Relaxed structures: P21/m MoTe2(001) on Pm-3m Ti3AlN(100)

7 cells of MoTe2(001) on 9 of Ti3AlN(100), with [130] along [010]; the film is strained by +1.7% and −3.6% in the plane and +1.8% along its normal. The learned potential PET-MAD placed the film on the substrate, for up to three pairs of terminations. DFT then relaxed up to 6 Å on each side of the interface, with the rest of the substrate held and the rest of the film rigid, and the same atoms of each slab alone.

The interface (27 Al, 28 Mo, 27 N, 56 Te and 81 Ti atoms), relaxed in r2SCAN+rVV10:
219
Lattice="-12.3289 0 0 -4.1096 -12.3289 0 0 0 38.4" pbc="T T F"
N -14.385 -10.275 7.275
N -10.275 -10.275 7.275
N -6.165 -10.275 7.275
N -10.275 -6.165 7.275
N -6.165 -6.165 7.275
N -2.056 -6.165 7.275
N -10.275 -2.055 7.275
N -6.165 -2.055 7.275
N -2.056 -2.055 7.275
Ti -12.332 -10.272 7.609
Ti -8.223 -10.272 7.609
Ti -4.113 -10.272 7.609
Ti -14.387 -8.22 7.612
Ti -10.278 -8.22 7.612
Ti -6.168 -8.22 7.612
Ti -12.332 -6.162 7.609
Ti -8.223 -6.162 7.609
Ti -4.113 -6.162 7.609
Ti -10.278 -4.11 7.612
Ti -6.168 -4.11 7.612
Ti -2.058 -4.11 7.612
Ti -12.332 -2.053 7.609
Ti -8.223 -2.053 7.609
Ti -4.113 -2.053 7.609
Ti -10.278 0 7.612
Ti -6.168 0 7.612
Ti -2.058 0 7.612
Al -12.33 -12.327 9.467
Al -8.221 -12.327 9.467
Al -4.111 -12.327 9.467
Ti -14.386 -10.271 9.475
Ti -10.277 -10.271 9.475
Ti -6.167 -10.271 9.475
Al -12.33 -8.217 9.467
Al -8.221 -8.217 9.467
Al -4.111 -8.217 9.467
Ti -10.277 -6.162 9.475
Ti -6.167 -6.162 9.475
Ti -2.057 -6.162 9.475
Al -12.33 -4.108 9.467
Al -8.221 -4.108 9.467
Al -4.111 -4.108 9.467
Ti -10.277 -2.052 9.475
Ti -6.167 -2.052 9.475
Ti -2.057 -2.052 9.475
N -14.387 -10.273 11.527
Ti -12.334 -10.277 11.524
N -10.278 -10.273 11.527
Ti -8.224 -10.277 11.524
N -6.168 -10.273 11.527
Ti -4.115 -10.277 11.524
Ti -14.385 -8.218 11.524
Ti -10.275 -8.218 11.524
Ti -6.165 -8.218 11.524
Ti -12.334 -6.167 11.524
N -10.278 -6.164 11.527
Ti -8.224 -6.167 11.524
N -6.168 -6.164 11.527
Ti -4.115 -6.167 11.524
N -2.058 -6.164 11.527
Ti -10.275 -4.109 11.524
Ti -6.165 -4.109 11.524
Ti -2.056 -4.109 11.524
Ti -12.334 -2.057 11.524
N -10.278 -2.054 11.527
Ti -8.224 -2.057 11.524
N -6.168 -2.054 11.527
Ti -4.115 -2.057 11.524
N -2.059 -2.054 11.527
Ti -10.275 0.001 11.524
Ti -6.165 0.001 11.524
Ti -2.056 0.001 11.524
Ti -6.151 -2.05 13.549
Al -12.346 -12.323 13.576
Al -8.207 -12.325 13.573
Al -4.111 -12.327 13.592
Ti -14.386 -10.263 13.603
Ti -10.28 -10.278 13.578
Ti -6.166 -10.292 13.588
Al -12.351 -8.225 13.575
Al -8.219 -8.227 13.572
Al -4.107 -8.225 13.589
Ti -10.298 -6.161 13.554
Ti -6.147 -6.178 13.587
Ti -2.069 -6.171 13.594
Al -12.34 -4.106 13.581
Al -8.227 -4.107 13.558
Al -4.103 -4.108 13.579
Ti -10.303 -2.047 13.597
Ti -2.044 -2.046 13.595
Ti -10.266 -12.321 15.547
Ti -10.294 -8.23 15.544
Ti -8.223 -6.15 15.522
Ti -6.169 -4.105 15.54
Ti -8.236 -2.063 15.532
Ti -12.35 -10.263 15.601
N -10.289 -10.275 15.63
Ti -8.22 -10.301 15.588
Ti -4.108 -10.271 15.631
Ti -6.171 -8.211 15.586
Ti -12.345 -6.172 15.571
N -10.287 -6.173 15.572
Ti -4.123 -6.169 15.62
Ti -10.283 -4.112 15.555
Ti -2.059 -4.108 15.613
Ti -12.319 -2.055 15.645
N -6.166 -2.049 15.557
Ti -4.099 -2.028 15.588
Ti -10.282 -0.001 15.598
Ti -6.161 -12.326 15.653
N -14.4 -10.275 15.702
N -6.156 -10.269 15.652
Ti -14.383 -8.222 15.661
N -6.17 -6.159 15.657
N -2.07 -6.168 15.661
N -10.279 -2.059 15.7
N -2.043 -2.05 15.665
Al -8.258 -8.202 17.428
Al -4.143 -4.114 17.448
Al -8.177 -0.016 17.43
Al -4.129 -8.194 17.539
Al -12.294 -4.116 17.474
Al -8.238 -4.103 17.522
Ti -6.189 -2.042 17.53
Al -0.011 -0.015 17.546
Al -8.214 -12.323 17.603
Ti -10.267 -10.255 17.645
Al -12.337 -8.216 17.596
Ti -10.244 -6.217 17.554
Ti -6.096 -10.217 17.661
Ti -2.111 -6.192 17.681
Ti -6.219 -6.074 17.679
Ti -2.001 -2.078 17.69
Ti -14.484 -10.318 17.771
Ti -10.261 -2.058 17.769
Te -13.606 -12.223 19.865
Te -4.268 -10.362 19.933
Te -7.157 -8.713 19.972
Te -13.084 -5.091 20.005
Te -3.582 -3.284 20.013
Te -10.046 -6.806 20.192
Te -6.51 -1.562 20.168
Te -10.431 -10.393 20.547
Te -13.309 -8.647 20.539
Te -3.951 -6.888 20.511
Te -6.827 -5.19 20.52
Te -9.838 -3.351 20.51
Te -12.833 -1.581 20.478
Te -7.49 -12.188 20.58
Mo -14.668 -10.707 21.9
Mo -7.799 -0.042 21.944
Mo -5.383 -8.852 21.975
Mo -8.088 -7.244 21.999
Mo -11.361 -5.29 21.998
Mo -1.823 -3.628 21.992
Mo -4.604 -1.929 22.041
Mo -10.53 -1.135 22.047
Mo -5.149 -11.725 22.1
Mo -8.082 -10.005 22.132
Mo -13.968 -6.484 22.138
Mo -4.519 -4.706 22.134
Mo -7.494 -2.997 22.114
Mo -11.111 -8.172 22.161
Te -9.538 -12.043 23.51
Te -12.47 -10.239 23.548
Te -3.037 -8.538 23.491
Te -8.936 -5.026 23.474
Te -5.919 -6.729 23.593
Te -11.848 -3.141 23.565
Te -2.38 -1.42 23.579
Te -15.646 -11.983 24.04
Te -8.677 -1.483 24.015
Te -6.267 -10.267 24.09
Te -9.222 -8.518 24.079
Te -12.169 -6.699 24.133
Te -2.749 -5.014 24.114
Te -5.695 -3.252 24.102
Te -10.762 -10.753 27.182
Te -13.697 -8.991 27.182
Te -4.304 -7.23 27.182
Te -7.239 -5.469 27.182
Te -10.175 -3.708 27.182
Te -0.781 -1.946 27.182
Te -3.717 -0.185 27.182
Te -4.586 -10.742 27.777
Te -7.521 -8.981 27.777
Te -10.457 -7.22 27.777
Te -13.392 -5.458 27.777
Te -3.999 -3.697 27.777
Te -6.934 -1.936 27.777
Te -9.87 -0.174 27.777
Mo -9.641 -12.221 29.147
Mo -12.576 -10.46 29.147
Mo -3.183 -8.698 29.147
Mo -6.118 -6.937 29.147
Mo -9.054 -5.176 29.147
Mo -11.989 -3.414 29.147
Mo -2.596 -1.653 29.147
Mo -6.881 -11.202 29.348
Mo -9.816 -9.441 29.348
Mo -12.752 -7.679 29.348
Mo -3.358 -5.918 29.348
Mo -6.294 -4.157 29.348
Mo -9.229 -2.396 29.348
Mo -12.165 -0.634 29.348
Te -14.874 -10.927 30.737
Te -5.48 -9.166 30.737
Te -8.416 -7.404 30.737
Te -11.351 -5.643 30.737
Te -1.958 -3.882 30.737
Te -4.893 -2.121 30.737
Te -7.829 -0.359 30.737
Te -8.699 -10.917 31.31
Te -11.635 -9.156 31.31
Te -14.57 -7.395 31.31
Te -5.177 -5.633 31.31
Te -8.112 -3.872 31.31
Te -11.048 -2.111 31.31
Te -1.654 -0.35 31.31

The strained slab of P21/m MoTe2(001) alone (28 Mo and 56 Te atoms), relaxed in r2SCAN+rVV10:
84
Lattice="-12.3289 0 0 -4.1096 -12.3289 0 0 0 25.6" pbc="T T F"
Te -13.53 -12.005 7.178
Te -4.137 -10.244 7.178
Te -7.072 -8.483 7.178
Te -10.008 -6.721 7.178
Te -12.944 -4.96 7.178
Te -3.55 -3.199 7.178
Te -6.486 -1.438 7.178
Te -7.418 -12.032 7.749
Te -10.353 -10.271 7.749
Te -13.288 -8.51 7.749
Te -3.895 -6.749 7.749
Te -6.83 -4.987 7.749
Te -9.766 -3.226 7.749
Te -12.701 -1.465 7.749
Mo -11.722 -12.326 9.139
Mo -14.658 -10.565 9.139
Mo -5.265 -8.803 9.139
Mo -8.2 -7.042 9.139
Mo -11.136 -5.28 9.139
Mo -1.742 -3.52 9.139
Mo -4.678 -1.758 9.139
Mo -5.104 -11.584 9.329
Mo -8.04 -9.822 9.329
Mo -10.975 -8.061 9.329
Mo -13.911 -6.3 9.329
Mo -4.518 -4.538 9.329
Mo -7.453 -2.777 9.329
Mo -10.388 -1.016 9.329
Te -9.414 -11.875 10.704
Te -12.349 -10.114 10.704
Te -2.956 -8.353 10.704
Te -5.891 -6.592 10.704
Te -8.827 -4.83 10.704
Te -11.762 -3.069 10.704
Te -2.369 -1.308 10.704
Te -15.618 -11.892 11.294
Te -6.225 -10.131 11.293
Te -9.16 -8.37 11.294
Te -12.096 -6.608 11.294
Te -2.703 -4.847 11.294
Te -5.638 -3.086 11.294
Te -8.573 -1.325 11.294
Te -7.699 -12.289 14.265
Te -10.634 -10.527 14.265
Te -13.57 -8.766 14.265
Te -4.176 -7.005 14.265
Te -7.112 -5.244 14.265
Te -10.047 -3.482 14.265
Te -0.654 -1.721 14.265
Te -13.852 -12.278 14.86
Te -4.458 -10.517 14.86
Te -7.394 -8.755 14.86
Te -10.329 -6.994 14.86
Te -13.265 -5.233 14.86
Te -3.871 -3.472 14.86
Te -6.807 -1.71 14.86
Mo -9.513 -11.995 16.23
Mo -12.449 -10.234 16.23
Mo -3.055 -8.473 16.23
Mo -5.991 -6.712 16.23
Mo -8.926 -4.95 16.23
Mo -11.862 -3.189 16.23
Mo -2.468 -1.428 16.23
Mo -6.753 -10.977 16.431
Mo -9.689 -9.216 16.431
Mo -12.624 -7.454 16.431
Mo -3.231 -5.693 16.431
Mo -6.166 -3.932 16.431
Mo -9.102 -2.17 16.431
Mo -12.037 -0.409 16.431
Te -14.746 -10.702 17.82
Te -5.353 -8.94 17.82
Te -8.288 -7.179 17.82
Te -11.224 -5.418 17.82
Te -1.83 -3.657 17.82
Te -4.766 -1.895 17.82
Te -7.701 -0.134 17.82
Te -8.572 -10.692 18.393
Te -11.507 -8.931 18.393
Te -14.443 -7.169 18.393
Te -5.049 -5.408 18.393
Te -7.985 -3.647 18.393
Te -10.92 -1.886 18.393
Te -1.527 -0.124 18.393

The interface (27 Al, 28 Mo, 27 N, 56 Te and 81 Ti atoms), relaxed in r2SCAN+rVV10:
219
Lattice="-12.3289 0 0 -4.1096 -12.3289 0 0 0 38.4" pbc="T T F"
Ti -14.387 -10.272 7.288
Ti -10.277 -10.272 7.288
Ti -6.167 -10.272 7.288
Ti -10.277 -6.162 7.288
Ti -6.167 -6.162 7.288
Ti -2.058 -6.162 7.288
Ti -10.277 -2.053 7.288
Ti -6.167 -2.053 7.288
Ti -2.058 -2.053 7.288
Al -12.327 -12.327 7.353
Al -8.218 -12.327 7.353
Al -4.108 -12.327 7.353
Al -12.327 -8.217 7.353
Al -8.218 -8.217 7.353
Al -4.108 -8.217 7.353
Al -12.327 -4.107 7.353
Al -8.218 -4.107 7.353
Al -4.108 -4.107 7.353
N -14.383 -10.274 9.295
Ti -12.33 -10.275 9.306
N -10.273 -10.274 9.295
Ti -8.22 -10.275 9.306
N -6.163 -10.274 9.295
Ti -4.111 -10.275 9.306
Ti -14.383 -8.219 9.309
Ti -10.273 -8.219 9.309
Ti -6.163 -8.219 9.309
Ti -12.33 -6.165 9.306
N -10.273 -6.165 9.295
Ti -8.22 -6.165 9.306
N -6.163 -6.165 9.295
Ti -4.111 -6.165 9.306
N -2.054 -6.165 9.295
Ti -10.273 -4.109 9.309
Ti -6.164 -4.109 9.309
Ti -2.054 -4.109 9.309
Ti -12.33 -2.055 9.306
N -10.273 -2.055 9.295
Ti -8.22 -2.055 9.306
N -6.163 -2.055 9.295
Ti -4.111 -2.055 9.306
N -2.054 -2.055 9.295
Ti -10.273 0 9.309
Ti -6.163 0 9.309
Ti -2.054 0 9.309
Ti -14.382 -10.273 11.346
Ti -10.272 -10.273 11.346
Ti -6.163 -10.273 11.346
Ti -14.382 -6.163 11.346
Ti -10.272 -6.163 11.346
Ti -6.163 -6.163 11.346
Ti -10.272 -2.054 11.346
Ti -6.163 -2.054 11.346
Ti -2.053 -2.054 11.346
Al -12.327 -8.218 11.366
Al -8.217 -8.218 11.366
Al -4.107 -8.218 11.366
Al -12.327 -4.109 11.366
Al -8.217 -4.109 11.366
Al -4.107 -4.109 11.366
Al -12.327 0.001 11.366
Al -8.217 0.001 11.366
Al -4.107 0.001 11.366
Ti -14.412 -12.322 13.419
N -14.384 -10.26 13.38
Ti -12.331 -10.336 13.442
N -10.275 -10.271 13.368
N -6.175 -10.272 13.379
Ti -4.12 -10.331 13.448
Ti -8.221 -10.105 13.394
Ti -10.401 -8.207 13.364
Ti -6.048 -8.206 13.366
Ti -8.243 -6.297 13.393
N -6.176 -6.158 13.381
N -2.055 -6.159 13.392
Ti -12.32 -6.11 13.414
N -10.278 -6.144 13.405
Ti -6.329 -4.121 13.446
Ti -1.973 -4.098 13.398
Ti -4.132 -2.225 13.409
N -10.28 -2.052 13.389
N -6.175 -2.055 13.387
N -2.074 -2.041 13.389
Ti -8.214 -1.925 13.426
Ti -10.135 -12.32 13.472
Ti -6.312 -12.323 13.486
Ti -14.382 -8.209 13.49
Ti -4.108 -6.069 13.483
Ti -10.176 -4.094 13.49
Ti -12.339 -2.007 13.469
Ti -14.424 -10.379 15.434
Ti -10.22 -10.104 15.406
Ti -6.223 -10.108 15.43
Ti -6.27 -6.285 15.427
Ti -2.182 -2.183 15.439
Ti -10.228 -1.891 15.445
Al -4.119 -0.006 15.399
Al -12.271 -12.313 15.485
Al -4.19 -12.319 15.484
Al -12.325 -8.203 15.505
Al -8.242 -8.195 15.464
Al -4.115 -8.223 15.481
Ti -10.272 -6.267 15.481
Ti -14.269 -6.021 15.452
Al -12.297 -4.065 15.531
Al -8.257 -4.076 15.479
Al -4.17 -4.132 15.479
Ti -6.135 -2.115 15.457
Ti -10.079 -12.32 17.309
Ti -14.371 -8.224 17.312
Ti -4.114 -6.103 17.307
Ti -2.297 -0.031 17.344
Ti -12.276 -10.349 17.404
N -10.212 -10.234 17.438
Ti -10.204 -3.969 17.389
Ti -12.44 -1.941 17.398
Ti -4.148 -10.357 17.536
N -6.201 -10.314 17.483
N -6.225 -6.218 17.467
N -10.249 -6.096 17.547
Ti -6.428 -4.19 17.521
N -2.199 -2.144 17.506
N -10.296 -1.914 17.543
N -14.374 -10.258 17.558
Ti -8.209 -9.972 17.61
N -14.375 -6.189 17.558
N -6.197 -2.085 17.571
Ti -14.43 -12.246 17.694
Ti -8.264 -6.474 17.683
Ti -12.298 -6.097 17.715
Ti -1.939 -4.184 17.743
Ti -4.21 -2.394 17.748
Ti -8.165 -1.771 17.655
Ti -5.947 -8.253 17.844
Ti -10.466 -8.184 17.823
Te -8.347 -12.12 19.596
Te -8.137 -8.311 19.803
Te -4.612 -6.548 20.003
Te -7.615 -4.766 20.007
Te -11.36 -10.131 20.146
Te -14.22 -8.4 20.081
Te -10.576 -3.36 20.107
Te -0.964 -1.357 20.105
Te -5.029 -10.132 20.413
Te -4.409 -3.143 20.506
Te -14.439 -12.048 20.6
Te -11.128 -6.792 20.637
Te -13.845 -4.912 20.569
Te -7.542 -1.385 20.581
Mo -6.597 -12.134 21.739
Mo -9.206 -10.549 21.782
Mo -5.805 -5.189 21.942
Mo -2.938 -6.922 22.015
Mo -8.765 -6.214 22.029
Mo -11.48 -1.808 22.038
Mo -5.171 -0.9 21.965
Mo -15.133 -9.825 22.129
Mo -12.565 -8.655 22.086
Mo -5.53 -8.003 22.066
Mo -8.743 -3.476 22.056
Mo -2.045 -2.727 22.093
Mo -12.189 -11.506 22.216
Mo -11.587 -4.561 22.225
Te -4.256 -11.895 23.384
Te -7.048 -10.013 23.358
Te -10.049 -8.388 23.36
Te -3.511 -4.699 23.53
Te -6.431 -2.949 23.506
Te -13.007 -6.524 23.695
Te -9.369 -1.257 23.667
Te -6.88 -6.628 23.934
Te -3.278 -1.162 23.898
Te -10.22 -11.729 23.991
Te -3.892 -8.332 24.103
Te -9.728 -4.879 24.137
Te -12.644 -2.99 24.148
Te -13.371 -10.12 24.186
Te -5.444 -10.574 27.166
Te -8.38 -8.813 27.166
Te -11.315 -7.051 27.166
Te -1.922 -5.29 27.166
Te -4.857 -3.529 27.166
Te -7.793 -1.768 27.166
Te -10.728 -0.006 27.166
Te -8.662 -12.325 27.761
Te -11.597 -10.563 27.761
Te -14.533 -8.802 27.761
Te -5.139 -7.041 27.761
Te -8.075 -5.279 27.761
Te -11.01 -3.518 27.761
Te -1.617 -1.757 27.761
Mo -4.323 -12.042 29.131
Mo -7.259 -10.281 29.131
Mo -10.194 -8.52 29.131
Mo -13.13 -6.758 29.131
Mo -3.736 -4.997 29.131
Mo -6.672 -3.236 29.131
Mo -9.607 -1.474 29.131
Mo -13.892 -11.023 29.332
Mo -4.499 -9.262 29.332
Mo -7.434 -7.501 29.332
Mo -10.37 -5.74 29.332
Mo -13.305 -3.978 29.332
Mo -3.912 -2.217 29.332
Mo -6.847 -0.456 29.332
Te -9.556 -10.748 30.721
Te -12.492 -8.987 30.721
Te -3.098 -7.226 30.721
Te -6.034 -5.465 30.721
Te -8.969 -3.703 30.721
Te -11.905 -1.942 30.721
Te -2.511 -0.181 30.721
Te -15.711 -10.738 31.294
Te -6.317 -8.977 31.294
Te -9.253 -7.216 31.294
Te -12.188 -5.455 31.294
Te -2.795 -3.693 31.294
Te -5.73 -1.932 31.294
Te -8.666 -0.171 31.294

The interface (27 Al, 28 Mo, 27 N, 56 Te and 81 Ti atoms), relaxed in r2SCAN+rVV10:
219
Lattice="-12.3289 0 0 -4.1096 -12.3289 0 0 0 38.4" pbc="T T F"
Ti -14.387 -10.272 7.298
Ti -10.277 -10.272 7.298
Ti -6.167 -10.272 7.298
Ti -10.277 -6.162 7.298
Ti -6.167 -6.162 7.298
Ti -2.058 -6.162 7.298
Ti -10.277 -2.053 7.298
Ti -6.167 -2.053 7.298
Ti -2.058 -2.053 7.298
Al -12.327 -12.327 7.363
Al -8.218 -12.327 7.363
Al -4.108 -12.327 7.363
Al -12.327 -8.217 7.363
Al -8.218 -8.217 7.363
Al -4.108 -8.217 7.363
Al -12.327 -4.107 7.363
Al -8.218 -4.107 7.363
Al -4.108 -4.107 7.363
N -14.383 -10.274 9.306
Ti -12.33 -10.275 9.316
N -10.273 -10.274 9.306
Ti -8.22 -10.275 9.316
N -6.163 -10.274 9.306
Ti -4.111 -10.275 9.316
Ti -14.383 -8.219 9.319
Ti -10.273 -8.219 9.319
Ti -6.163 -8.219 9.319
Ti -12.33 -6.165 9.316
N -10.273 -6.165 9.306
Ti -8.22 -6.165 9.316
N -6.163 -6.165 9.306
Ti -4.111 -6.165 9.316
N -2.054 -6.165 9.306
Ti -10.273 -4.109 9.319
Ti -6.164 -4.109 9.319
Ti -2.054 -4.109 9.319
Ti -12.33 -2.055 9.316
N -10.273 -2.055 9.306
Ti -8.22 -2.055 9.316
N -6.163 -2.055 9.306
Ti -4.111 -2.055 9.316
N -2.054 -2.055 9.306
Ti -10.273 0 9.319
Ti -6.163 0 9.319
Ti -2.054 0 9.319
Ti -14.382 -10.273 11.357
Ti -10.272 -10.273 11.357
Ti -6.163 -10.273 11.357
Al -12.327 -8.218 11.377
Al -8.217 -8.218 11.377
Al -4.107 -8.218 11.377
Ti -14.382 -6.163 11.357
Ti -10.272 -6.163 11.357
Ti -6.163 -6.163 11.357
Al -12.327 -4.109 11.377
Al -8.217 -4.109 11.377
Al -4.107 -4.109 11.377
Ti -10.272 -2.054 11.357
Ti -6.163 -2.054 11.357
Ti -2.053 -2.054 11.357
Al -12.327 0.001 11.377
Al -8.217 0.001 11.377
Al -4.107 0.001 11.377
N -14.372 -10.275 13.393
N -10.27 -10.288 13.416
Ti -8.229 -10.321 13.425
N -6.165 -10.273 13.403
Ti -12.305 -10.135 13.407
Ti -14.502 -8.228 13.378
Ti -10.148 -8.224 13.375
Ti -12.328 -6.328 13.409
N -14.374 -6.162 13.388
N -10.274 -6.159 13.378
N -6.165 -6.172 13.391
Ti -6.138 -4.109 13.431
Ti -8.226 -2.177 13.439
N -2.036 -2.061 13.402
N -10.266 -2.049 13.398
N -6.158 -2.05 13.401
Ti -12.308 -1.877 13.42
Ti -2.136 -0.004 13.411
Ti -14.221 -12.312 13.455
Ti -4.112 -10.362 13.492
Ti -6.169 -8.222 13.502
Ti -8.218 -6.094 13.454
Ti -4.1 -6.1 13.459
Ti -10.419 -4.112 13.487
Ti -1.909 -4.109 13.495
Ti -4.098 -2.093 13.481
Ti -6.263 -0.008 13.505
Ti -14.286 -10.143 15.441
Ti -14.339 -6.323 15.44
Ti -10.332 -6.323 15.416
Ti -6.126 -6.042 15.446
Al -12.328 -4.095 15.413
Al -16.388 -12.292 15.495
Ti -6.287 -10.4 15.465
Ti -10.279 -10.159 15.494
Al -12.314 -8.232 15.481
Al -8.23 -8.222 15.517
Al -4.111 -8.204 15.491
Al -8.283 -4.111 15.498
Al -4.032 -4.105 15.495
Ti -6.212 -2.208 15.458
Ti -10.321 -1.978 15.468
Ti -1.929 -1.914 15.453
Al -8.191 -0.022 15.495
Al -4.144 -0.029 15.544
Ti -4.121 -10.319 17.322
Ti -6.187 -8.194 17.326
Ti -10.475 -4.095 17.319
Ti -1.828 -4.057 17.348
N -10.35 -6.182 17.447
Ti -8.286 -6.071 17.423
Ti -4.008 -2.149 17.415
Ti -6.241 -0.123 17.4
Ti -14.139 -12.227 17.545
N -14.34 -10.202 17.483
N -2.036 -6.107 17.491
N -1.929 -1.948 17.525
N -10.312 -10.323 17.559
N -6.186 -10.226 17.572
Ti -12.353 -6.431 17.615
N -6.189 -6.158 17.571
Ti -4.085 -6.059 17.552
N -6.148 -2.173 17.56
N -10.252 -1.999 17.582
Ti -8.26 -10.32 17.741
Ti -12.296 -9.953 17.699
Ti -6.132 -4.169 17.711
Ti -8.283 -2.314 17.657
Ti -6.296 -12.234 17.759
Ti -10.104 -8.232 17.842
Ti -12.244 -1.691 17.774
Ti -14.614 -8.167 17.854
Te -12.231 -4.27 19.599
Te -12.43 -8.091 19.801
Te -12.977 -11.62 20.035
Te -3.639 -9.838 20.021
Te -6.362 -7.983 20.094
Te -3.196 -2.691 20.124
Te -5.91 -0.698 20.125
Te -9.22 -6.253 20.163
Te -3.223 -6.25 20.425
Te -12.076 -0.927 20.534
Te -6.747 -11.462 20.579
Te -6.149 -4.339 20.618
Te -8.921 -2.666 20.586
Te -9.455 -9.589 20.657
Mo -1.654 -4.242 21.74
Mo -11.38 -5.838 21.795
Mo -14.782 -11.198 21.964
Mo -11.822 -10.161 22.043
Mo -5.318 -9.455 22.03
Mo -11.259 -3.178 21.969
Mo -15.058 -8.376 22.086
Mo -8.014 -7.728 22.101
Mo -5.445 -6.559 22.144
Mo -5.008 -2.247 22.058
Mo -2.157 -1.296 22.11
Mo -7.739 -0.574 22.076
Mo -8.999 -11.821 22.241
Mo -8.408 -4.873 22.235
Te -10.537 -7.992 23.376
Te -13.543 -6.361 23.367
Te -3.996 -4.484 23.396
Te -4.758 -11.68 23.546
Te -10.042 -1.113 23.523
Te -7.579 -9.856 23.71
Te -7.117 -2.797 23.686
Te -13.186 -2.867 23.874
Te -13.707 -9.75 23.951
Te -10.372 -4.665 24.015
Te -4.364 -8.048 24.122
Te -10.861 -11.497 24.152
Te -7.212 -6.255 24.198
Te -3.855 -1.068 24.177
Te -6.363 -11.082 27.184
Te -9.298 -9.32 27.184
Te -12.233 -7.559 27.184
Te -2.84 -5.798 27.184
Te -5.775 -4.037 27.184
Te -8.711 -2.276 27.184
Te -11.646 -0.514 27.184
Te -12.536 -11.092 27.779
Te -3.142 -9.331 27.779
Te -6.078 -7.57 27.779
Te -9.013 -5.808 27.779
Te -11.949 -4.047 27.779
Te -2.555 -2.286 27.779
Te -5.491 -0.524 27.779
Mo -4.545 -11.375 29.147
Mo -7.481 -9.613 29.147
Mo -10.416 -7.852 29.147
Mo -13.352 -6.091 29.147
Mo -3.958 -4.329 29.147
Mo -6.894 -2.568 29.147
Mo -9.829 -0.807 29.147
Mo -10.238 -10.634 29.343
Mo -13.173 -8.873 29.343
Mo -3.78 -7.112 29.343
Mo -6.715 -5.351 29.343
Mo -9.65 -3.589 29.343
Mo -12.586 -1.828 29.343
Mo -3.192 -0.067 29.343
Te -14.577 -10.917 30.74
Te -5.184 -9.155 30.74
Te -8.119 -7.394 30.74
Te -11.055 -5.633 30.74
Te -1.661 -3.871 30.74
Te -4.597 -2.11 30.74
Te -7.532 -0.349 30.74
Te -8.422 -10.927 31.304
Te -11.358 -9.166 31.304
Te -14.293 -7.405 31.304
Te -4.9 -5.643 31.304
Te -7.835 -3.882 31.304
Te -10.771 -2.121 31.304
Te -1.377 -0.36 31.304

The strained slab of P21/m MoTe2(001) alone (28 Mo and 56 Te atoms), relaxed in r2SCAN+rVV10:
84
Lattice="-12.3289 0 0 -4.1096 -12.3289 0 0 0 25.6" pbc="T T F"
Te -4.01 -10.894 7.186
Te -6.945 -9.132 7.185
Te -9.881 -7.372 7.186
Te -12.816 -5.611 7.185
Te -3.422 -3.85 7.186
Te -6.357 -2.088 7.186
Te -9.293 -0.327 7.186
Te -10.116 -10.859 7.756
Te -13.052 -9.097 7.756
Te -3.659 -7.336 7.756
Te -6.594 -5.574 7.755
Te -9.529 -3.813 7.755
Te -12.464 -2.052 7.755
Te -3.071 -0.291 7.756
Mo -5.815 -10.569 9.149
Mo -8.749 -8.809 9.149
Mo -11.686 -7.047 9.15
Mo -2.29 -5.286 9.149
Mo -5.227 -3.525 9.149
Mo -8.162 -1.763 9.149
Mo -11.097 -0.002 9.149
Mo -12.431 -11.313 9.33
Mo -15.366 -9.552 9.33
Mo -5.973 -7.79 9.33
Mo -8.909 -6.029 9.33
Mo -11.843 -4.268 9.329
Mo -2.45 -2.507 9.329
Mo -5.385 -0.746 9.329
Te -8.127 -11.025 10.711
Te -11.062 -9.264 10.71
Te -13.998 -7.503 10.711
Te -4.604 -5.742 10.71
Te -7.539 -3.981 10.71
Te -10.474 -2.219 10.71
Te -1.081 -0.458 10.71
Te -14.232 -10.986 11.297
Te -4.838 -9.225 11.297
Te -7.774 -7.464 11.297
Te -10.709 -5.703 11.297
Te -1.315 -3.942 11.297
Te -4.25 -2.181 11.297
Te -7.186 -0.419 11.297
Te -6.354 -11.444 14.263
Te -9.289 -9.683 14.263
Te -12.225 -7.922 14.263
Te -2.831 -6.161 14.263
Te -5.767 -4.399 14.263
Te -8.702 -2.638 14.263
Te -11.638 -0.877 14.263
Te -12.527 -11.455 14.857
Te -15.462 -9.693 14.857
Te -6.069 -7.932 14.857
Te -9.004 -6.171 14.857
Te -11.94 -4.41 14.857
Te -2.546 -2.648 14.857
Te -5.482 -0.887 14.857
Mo -4.537 -11.737 16.225
Mo -7.472 -9.976 16.225
Mo -10.408 -8.215 16.225
Mo -13.343 -6.453 16.225
Mo -3.95 -4.692 16.225
Mo -6.885 -2.931 16.225
Mo -9.821 -1.17 16.225
Mo -10.229 -10.997 16.422
Mo -13.164 -9.236 16.422
Mo -3.771 -7.475 16.422
Mo -6.706 -5.713 16.422
Mo -9.642 -3.952 16.422
Mo -12.577 -2.191 16.422
Mo -3.184 -0.43 16.422
Te -14.568 -11.279 17.819
Te -5.175 -9.518 17.819
Te -8.11 -7.757 17.819
Te -11.046 -5.995 17.819
Te -1.652 -4.234 17.819
Te -4.588 -2.473 17.819
Te -7.523 -0.712 17.819
Te -8.414 -11.29 18.383
Te -11.349 -9.529 18.383
Te -14.285 -7.767 18.383
Te -4.891 -6.006 18.383
Te -7.827 -4.245 18.383
Te -10.762 -2.483 18.383
Te -1.369 -0.722 18.383
